Relaxed point defects in InSb (P63mc)

Each is one defect in a periodic cell, named by the atoms that it adds and removes. Nearby atoms may have rearranged, and its site needn't be the most stable one. Unless it was free, the lattice is the bulk crystal's, which may come from another functional.

Al in place of one In atom (AlIn47Sb48), relaxed in r2SCAN+rVV10:
96
Lattice="0 0 15.1479 13.7925 7.9631 0 0 15.9262 0" pbc="T T T"
In 4.551 2.645 -0.001
In 2.27 6.596 0
In 6.885 6.626 0.001
In 9.222 10.607 -0.001
In 11.495 14.549 0
In 2.259 14.618 0
In 6.875 14.59 0.003
In 13.778 18.56 0.002
Sb 0.018 2.664 2.701
Sb 4.616 2.665 2.829
Sb 2.319 6.648 2.831
Sb 6.915 6.645 2.833
Sb 11.513 6.646 2.829
Sb 0.018 10.631 2.834
Sb 4.616 10.629 2.832
Sb 9.213 10.629 2.831
Sb 2.319 14.61 2.831
Sb 6.918 14.61 2.835
Sb 11.513 14.609 2.83
Sb 9.214 18.591 2.832
In 2.29 1.348 3.752
In 0.011 5.295 3.753
In 4.607 5.316 3.789
In 9.207 5.319 3.789
In 2.309 9.3 3.789
In 6.907 9.298 3.789
In 11.523 9.309 3.751
In 0.011 13.285 3.79
In 4.61 13.282 3.789
In 9.21 13.28 3.791
In 6.905 17.263 3.789
In 11.505 17.261 3.789
Sb 2.273 1.32 6.588
Sb 4.579 5.295 6.622
Sb 2.282 9.273 6.622
Sb 6.883 9.281 6.622
Sb 11.486 9.282 6.588
Sb 13.775 13.248 6.589
Sb 4.575 13.261 6.621
Sb 9.179 13.259 6.623
Sb 6.874 17.243 6.621
Sb 11.475 17.235 6.621
Sb 9.183 21.225 6.622
Sb 13.774 21.222 6.622
In 4.571 2.639 7.576
In 2.276 6.615 7.574
In 6.884 6.624 7.575
In 11.484 6.638 7.577
In 4.584 10.606 7.58
In 9.196 10.602 7.574
In 13.779 10.605 7.561
In 2.281 14.6 7.573
In 6.881 14.587 7.576
In 11.491 14.578 7.576
In 9.181 18.569 7.577
In 13.778 18.567 7.576
Sb 0.02 2.665 10.387
Sb 4.603 2.657 10.413
Sb 2.305 6.639 10.412
Sb 6.916 6.645 10.406
Sb 11.514 6.662 10.415
Sb 0.02 10.628 10.407
Sb 4.618 10.629 10.413
Sb 9.227 10.619 10.412
Sb 2.318 14.623 10.411
Sb 6.918 14.61 10.408
Sb 11.524 14.602 10.413
Sb 9.215 18.591 10.41
In 2.291 1.345 11.393
In 0.011 5.297 11.394
In 4.606 5.316 11.358
In 9.21 5.32 11.364
In 2.31 9.295 11.364
In 6.913 9.298 11.364
In 11.525 9.311 11.396
In 0.012 13.283 11.358
In 4.608 13.285 11.363
In 9.209 13.277 11.359
In 6.904 17.264 11.364
In 11.507 17.258 11.363
Sb 2.18 1.375 14.235
Sb 4.582 5.298 14.19
Sb 9.195 5.312 14.196
Sb 2.28 9.258 14.195
Sb 6.903 9.286 14.197
Sb 11.589 9.341 14.238
Sb 13.777 13.141 14.235
Sb 4.557 13.278 14.195
Sb 9.17 13.26 14.191
Sb 6.861 17.25 14.197
Sb 11.481 17.212 14.195
Sb 13.771 21.214 14.19
In 11.501 6.657 15.145
In 4.586 10.61 15.146
Al 13.788 10.61 15.145
In 9.185 18.569 15.146
